Relaxed structures from a DFT study of one Pt atom on free-standing pristine monolayer 1T-HfS2

They can include metastable forms and reference structures, such as a clean host or a free molecule. Learned potentials proposed many of the starting structures, and made any amorphous part.

A slab (Hf16PtS32), relaxed in r2SCAN+rVV10:
49
Lattice="14.5334 0 0 -7.2667 12.5863 0 0 0 17" pbc="T T F"
S 0.868 2.612 6.832
S 4.528 2.616 6.759
S 8.185 2.617 6.758
S 11.847 2.612 6.832
S -0.91 5.769 6.819
S 2.702 5.782 6.792
S 6.356 5.783 6.758
S 10.012 5.782 6.791
S -2.727 8.917 6.819
S 0.908 8.916 6.818
S 4.53 8.956 6.831
S 8.184 8.956 6.832
S -4.572 12.034 6.832
S -0.91 12.037 6.791
S 2.753 12.034 6.831
S 6.357 12.063 6.851
Hf 2.726 1.577 8.197
Hf 6.357 1.57 8.198
Hf 9.983 1.576 8.194
Hf 4.533 4.722 8.198
Hf 8.178 4.725 8.198
Hf -0.912 7.868 8.25
Hf 6.355 7.86 8.194
Hf 13.624 1.572 8.33
Hf 0.91 4.724 8.252
Hf 11.801 4.721 8.252
Hf 2.726 7.865 8.252
Hf 9.988 7.864 8.251
Hf -2.724 11.019 8.252
Hf 0.903 11.017 8.25
Hf 4.543 11.017 8.33
Hf 8.17 11.015 8.33
S 8.151 0.543 9.65
S 6.357 3.672 9.622
S 4.564 0.543 9.651
S -0.91 3.689 9.716
S 2.75 3.683 9.651
S 9.963 3.682 9.65
S -2.727 6.818 9.689
S 0.907 6.818 9.689
S 4.545 6.79 9.65
S 8.169 6.79 9.65
S -4.528 9.956 9.716
S -0.909 9.966 9.689
S 2.708 9.956 9.715
S 1.067 0.617 9.792
S 11.647 0.617 9.79
S 6.357 9.781 9.79
Pt 6.356 12.064 10.242

A slab (Hf16PtS32), relaxed in r2SCAN+rVV10:
49
Lattice="14.5334 0 0 -7.2667 12.5863 0 0 0 17" pbc="T T F"
S 8.154 8.758 6.636
S 6.348 5.72 6.747
S 8.143 2.565 6.818
S -0.896 5.741 6.807
S 9.999 5.702 6.756
S 2.691 5.756 6.814
S -2.712 8.924 6.773
S 0.902 8.934 6.805
S 4.532 8.976 6.84
S -0.931 12.054 6.846
S 4.479 2.589 6.914
S 2.755 12.029 6.887
S 6.304 12.139 6.879
S -4.567 12.166 6.9
S 0.86 2.512 7.033
S 11.903 2.539 6.958
Hf 8.196 10.826 7.914
Hf 9.997 1.565 8.244
Hf 4.526 4.708 8.237
Hf 8.179 4.685 8.222
Hf 11.813 4.661 8.237
Hf 6.314 7.768 8.157
Hf 10.019 7.785 8.168
Hf -0.915 7.855 8.221
Hf 2.719 7.891 8.222
Hf 6.364 1.548 8.308
Hf 0.892 4.742 8.286
Hf -2.72 10.98 8.286
Hf 0.925 11.013 8.281
Hf 4.621 11.052 8.408
Hf 2.729 1.622 8.476
Hf -0.828 1.521 8.66
S -2.75 6.829 9.645
S 4.55 6.824 9.65
S 8.171 6.795 9.608
S -4.618 9.902 9.565
S 8.154 0.51 9.726
S 6.361 3.682 9.682
S 9.963 3.68 9.68
S 0.898 6.847 9.687
S 6.333 9.774 9.747
S -0.931 9.93 9.696
S 2.698 9.932 9.722
S 4.558 0.46 9.766
S 11.652 0.537 9.85
S -0.959 3.813 9.791
S 2.765 3.812 9.759
Pt 7.302 11.856 10.079
S 1.04 1.251 10.364

A slab (Hf16PtS32), relaxed in r2SCAN+rVV10:
49
Lattice="14.5334 0 0 -7.2667 12.5863 0 0 0 17" pbc="T T F"
S 6.354 11.894 6.638
S 8.161 8.852 6.746
S 8.171 2.601 6.845
S 6.366 5.7 6.817
S 4.51 8.837 6.755
S -2.717 8.89 6.814
S 0.87 8.876 6.806
S -4.558 12.112 6.842
S -0.928 12.068 6.806
S 2.687 12.058 6.772
S 4.485 2.576 6.888
S 0.939 2.685 6.878
S 11.809 2.713 6.902
S 10.03 5.723 6.913
S -0.886 5.646 7.033
S 2.606 5.673 6.956
Hf 13.579 1.375 7.918
Hf 4.511 4.699 8.243
Hf 2.695 7.796 8.234
Hf 6.329 7.819 8.221
Hf 9.983 7.841 8.238
Hf 4.49 10.92 8.169
Hf 8.194 10.899 8.156
Hf -2.745 11.024 8.223
Hf 0.891 10.99 8.222
Hf 9.96 1.528 8.285
Hf 6.316 1.561 8.281
Hf 8.143 4.682 8.306
Hf -0.917 7.875 8.285
Hf 2.618 1.6 8.414
Hf 11.778 4.757 8.477
Hf 0.804 4.655 8.657
S 11.858 0.45 9.566
S 6.338 9.928 9.608
S -4.575 9.957 9.65
S 2.725 9.963 9.645
S 4.543 0.479 9.723
S 8.172 0.478 9.697
S 6.354 3.644 9.726
S 4.545 6.814 9.679
S 8.148 6.816 9.682
S -0.924 9.981 9.687
S 0.911 0.317 9.752
S 9.949 3.594 9.766
S -2.789 6.946 9.759
S 0.934 6.946 9.789
S 2.858 3.674 9.851
Pt -0.051 2.401 10.079
S -1.061 4.382 10.362

A slab (Hf16PtS32), relaxed in r2SCAN+rVV10:
49
Lattice="14.5334 0 0 -7.2667 12.5863 0 0 0 17" pbc="T T F"
S 11.695 2.686 6.638
S 9.966 5.769 6.748
S 8.126 2.616 6.756
S -0.839 5.713 6.84
S 6.337 5.792 6.818
S -2.707 8.917 6.815
S 0.939 8.877 6.806
S 4.557 8.906 6.846
S -0.927 12.031 6.807
S 2.738 12.013 6.773
S 1.013 2.597 6.879
S 2.693 5.725 6.887
S 8.19 8.953 6.914
S 6.472 12 6.902
S 4.434 2.548 6.957
S -4.601 12.125 7.033
Hf 13.464 1.616 7.918
Hf 6.317 1.565 8.236
Hf 9.919 1.557 8.169
Hf 4.543 4.686 8.245
Hf 8.155 4.7 8.222
Hf 11.758 4.774 8.158
Hf -0.872 7.826 8.223
Hf -4.532 7.853 8.237
Hf 0.914 10.991 8.221
Hf 2.728 7.819 8.281
Hf 6.344 7.84 8.308
Hf -2.687 10.983 8.286
Hf 4.522 10.992 8.287
Hf 0.914 4.598 8.408
Hf -6.307 10.951 8.475
Hf 2.652 1.497 8.659
S 8.209 0.507 9.645
S 11.803 0.588 9.567
S 9.985 3.653 9.609
S 6.392 3.658 9.68
S -1.049 3.754 9.748
S -2.713 6.775 9.65
S 0.905 6.824 9.722
S 4.551 6.809 9.726
S 8.195 6.777 9.682
S -0.866 9.925 9.687
S 2.718 9.967 9.697
S 4.701 0.464 9.79
S 2.826 3.767 9.85
S -4.428 9.826 9.758
S 6.307 9.949 9.767
Pt 0.272 1.876 10.081
S 1.483 0.013 10.362

A slab (Hf16PtS32), relaxed in r2SCAN+rVV10:
49
Lattice="14.5334 0 0 -7.2667 12.5863 0 0 0 17" pbc="T T F"
S 5.793 12.542 6.638
Pt 7.001 10.677 6.919
S 0.97 2.607 7.234
S 11.705 2.728 7.242
S 4.452 8.789 7.15
S 8.326 8.8 7.25
S 2.574 12.092 7.211
S 4.558 2.588 7.303
S 8.143 2.632 7.314
S 2.725 5.747 7.273
S 6.373 5.733 7.278
S -0.919 5.779 7.317
S 0.885 8.899 7.319
S 9.99 5.782 7.351
S -2.71 8.903 7.392
S -4.525 11.969 7.433
S -0.932 12.049 7.356
Hf 4.624 11.059 8.342
Hf 13.584 1.605 8.526
Hf 6.363 7.96 8.591
Hf 2.755 1.565 8.714
Hf 9.964 1.573 8.715
Hf 0.932 4.716 8.692
Hf 4.549 4.739 8.718
Hf 6.362 1.565 8.779
Hf 8.149 4.73 8.778
Hf 11.809 4.703 8.762
Hf -4.479 7.781 8.845
Hf -0.876 7.856 8.776
Hf 2.734 7.869 8.754
Hf -2.642 10.999 8.832
Hf 0.959 10.991 8.765
Hf -6.188 10.94 9.079
S 11.878 0.431 9.968
S 2.843 10.007 10.042
S 0.805 0.555 10.097
S -0.912 3.603 10.086
S 4.584 6.831 10.112
S 6.264 9.959 10.122
S 4.539 0.543 10.228
S 8.203 0.525 10.194
S 9.985 3.639 10.186
S 2.719 3.651 10.153
S 6.337 3.679 10.195
S 0.94 6.765 10.181
S 8.116 6.844 10.16
S -0.849 9.939 10.244
S -2.689 6.786 10.252
S -4.42 9.871 10.362

A slab (Hf16PtS32), relaxed in r2SCAN+rVV10:
49
Lattice="14.5334 0 0 -7.2667 12.5863 0 0 0 17" pbc="T T F"
S 2.615 12.161 6.638
S 8.153 2.658 6.748
S 11.88 2.602 6.84
S 4.524 2.681 6.818
S -0.874 5.767 6.805
S 2.744 5.795 6.846
S 10.012 5.806 6.814
S -2.74 8.92 6.807
S 0.925 8.902 6.773
S -0.954 12.091 6.756
S 0.88 2.614 6.887
S 6.376 5.842 6.914
S 4.659 8.888 6.9
S 6.466 12.072 6.879
S 8.119 9.014 7.032
S -4.645 12.024 6.957
Hf 4.384 11.09 7.916
Hf 2.73 1.576 8.245
Hf 6.342 1.589 8.223
Hf 9.944 1.664 8.158
Hf -2.686 4.714 8.223
Hf 8.188 4.742 8.237
Hf -0.9 7.88 8.221
Hf -2.763 11.041 8.236
Hf 0.839 11.032 8.169
Hf 0.914 4.708 8.281
Hf 4.531 4.729 8.307
Hf -4.5 7.872 8.286
Hf 2.709 7.88 8.287
Hf 13.634 1.486 8.409
Hf 6.414 7.841 8.476
Hf 8.106 10.972 8.658
S 8.172 0.541 9.609
S -0.871 9.982 9.645
S 2.724 10.063 9.566
S 4.578 0.547 9.68
S 11.671 0.645 9.749
S -0.908 3.713 9.722
S 2.738 3.699 9.726
S 6.382 3.666 9.682
S 10.007 3.664 9.65
S -2.68 6.814 9.687
S 0.905 6.857 9.697
S 1.012 0.656 9.85
S 8.292 6.716 9.759
S 4.493 6.838 9.766
S -4.378 9.939 9.79
Pt 5.725 11.353 10.079
S 6.936 9.491 10.362
